Relaxed structures: Zn0.1875Cd0.8125Se/Cd0.5Mg0.5S0.3125Se0.3125Te0.375 on GaSb(001)

Each layer is strained to the substrate's lattice, and an alloy is one quasirandom cell.

Bulk Zn0.1875Cd0.8125Se, strained in its (001) plane (Zn0.1875Cd0.8125Se), relaxed in r2SCAN+rVV10:
{"group": "Pmm2", "cell": {"a": 8.639, "b": 8.639, "c": 11.813}, "sites": [["Cd", "1a", 0, 0, 0.0621], ["Cd", "1c", 0.5, 0, 0.0616], ["Cd", "1c", 0.5, 0, 0.5633], ["Cd", "1d", 0.5, 0.5, 0.0626], ["Cd", "1d", 0.5, 0.5, 0.5628], ["Cd", "4i", 0.2414, 0.2533, 0.3155], ["Cd", "4i", 0.2425, 0.2521, 0.8096], ["Se", "2e", 0.2358, 0, 0.6813], ["Se", "2e", 0.2493, 0, 0.1901], ["Se", "2f", 0.236, 0.5, 0.1815], ["Se", "2f", 0.2366, 0.5, 0.6785], ["Se", "2g", 0, 0.25, 0.4545], ["Se", "2g", 0, 0.2635, 0.9461], ["Se", "2h", 0.5, 0.2503, 0.9319], ["Se", "2h", 0.5, 0.2508, 0.4351], ["Zn", "1a", 0, 0, 0.5634], ["Zn", "1b", 0, 0.5, 0.0635], ["Zn", "1b", 0, 0.5, 0.5624]]}

Bulk Cd0.5Mg0.5S0.3125Se0.3125Te0.375, strained in its (001) plane (8 Cd, 8 Mg, 5 S, 5 Se and 6 Te atoms), relaxed in r2SCAN+rVV10:
32
Lattice="8.6394 0 0 0 8.6394 0 0 0 12.1909" pbc="T T T"
Cd 8.604 0.06 0.497
Cd 4.343 8.625 0.741
Cd 8.634 4.302 0.8
Mg 4.322 4.316 1.1
S 6.49 4.304 2.33
S 2.148 4.351 2.292
Te 2.078 8.619 2.339
Te 6.558 0.016 2.399
Mg 6.673 2.364 3.846
Mg 2.255 6.274 3.815
Mg 6.389 6.278 3.803
Cd 2.048 2.32 3.888
Te 4.392 2.212 5.413
S 8.584 2.286 5.376
Se 4.328 6.42 5.377
Te 8.634 6.367 5.355
Cd 8.61 0.13 6.768
Mg 4.323 8.526 6.914
Mg 8.536 4.15 6.959
Mg 4.383 4.43 7.034
Se 2.146 0.023 8.319
Se 2.104 4.299 8.258
S 6.509 4.356 8.327
Se 6.477 8.62 8.375
Mg 6.621 6.395 9.708
Cd 6.578 2.242 9.817
Cd 2.08 6.453 9.809
Cd 2.036 2.193 9.861
Se 8.578 6.41 11.348
Te 4.32 2.293 11.434
S 8.615 2.259 11.38
Te 4.395 6.337 11.373

A superlattice of the two layers (32 Cd, 12 Mg, 8 S, 30 Se, 10 Te and 4 Zn atoms), relaxed in r2SCAN:
96
Lattice="8.6394 0 0 0 8.6394 0 0 0 36.0174" pbc="T T T"
Zn 8.615 0.132 0.648
Cd 4.309 8.539 0.707
Cd 8.63 4.177 0.763
Cd 4.307 4.409 0.858
Se 2.008 0.031 2.09
Se 6.603 0.022 2.106
Se 2.116 4.326 2.307
Se 6.503 4.33 2.31
Cd 2.098 2.111 3.745
Cd 6.529 2.115 3.744
Cd 2.033 6.562 3.713
Cd 6.589 6.555 3.729
Se 4.308 6.512 5.093
Se 4.313 2.155 5.172
Se 8.633 2.169 5.366
Se 8.636 6.508 5.397
Cd 4.314 4.359 6.637
Zn 8.632 0.03 6.657
Zn 8.635 4.329 6.661
Cd 4.314 8.627 6.659
Se 2.036 0.013 8.017
Se 6.592 0.013 8.017
Se 2.034 4.338 8.049
Se 6.596 4.338 8.047
Cd 2.079 2.155 9.562
Cd 6.56 2.155 9.562
Cd 2.074 6.516 9.569
Cd 6.565 6.515 9.569
Se 4.319 2.146 10.972
Se 4.32 6.52 10.976
Se 0 2.049 11.2
Se 0 6.628 11.207
Cd 4.321 4.329 12.448
Zn 0.005 0.021 12.621
Cd 4.323 0.016 12.553
Cd 0.003 4.338 12.553
Se 2.072 0.013 14
Se 6.576 0.016 13.998
Se 2.193 4.336 14.002
Se 6.45 4.333 14
Cd 2.148 2.188 15.529
Cd 6.502 2.189 15.532
Cd 2.19 6.479 15.537
Cd 6.459 6.48 15.529
Se 4.323 2.284 17.038
Se 0.002 6.412 17.023
Se 0.007 2.254 17.082
Se 4.329 6.39 17.1
Cd 4.322 0.049 18.419
Cd 8.632 8.627 18.426
Mg 4.333 4.296 18.657
Cd 0.015 4.37 18.714
S 2.25 4.354 20.037
S 6.416 4.315 20.056
Te 6.476 0.023 20.164
Te 2.161 8.61 20.154
Mg 6.327 6.274 21.53
Cd 2.087 2.342 21.643
Mg 6.641 2.389 21.571
Mg 2.327 6.247 21.58
Te 8.63 6.356 23.011
S 8.58 2.288 23.072
Te 4.411 2.208 23.186
Se 4.344 6.406 23.172
Cd 8.612 0.11 24.445
Mg 8.556 4.16 24.641
Mg 4.337 8.523 24.661
Mg 4.407 4.411 24.797
Se 2.141 0.005 26.019
Se 2.106 4.291 25.958
S 6.544 4.349 26.031
Se 6.497 8.598 26.087
Mg 6.622 6.376 27.41
Cd 6.581 2.232 27.507
Cd 2.091 6.439 27.514
Cd 2.036 2.179 27.55
Se 8.576 6.385 29.032
S 8.615 2.244 29.062
Te 4.322 2.286 29.126
Te 4.405 6.277 29.081
Cd 8.58 0.042 30.348
Cd 4.357 8.596 30.582
Cd 8.632 4.28 30.668
Mg 4.328 4.271 31.029
Te 2.075 8.568 32.147
S 2.121 4.306 32.182
S 6.52 4.273 32.239
Te 6.553 0.007 32.26
Cd 1.976 2.228 33.724
Mg 6.708 2.324 33.74
Mg 2.207 6.26 33.657
Mg 6.421 6.275 33.662
Se 4.31 6.406 35.12
Te 4.358 2.216 35.176
S 8.589 2.084 35.303
Te 8.636 6.516 35.266
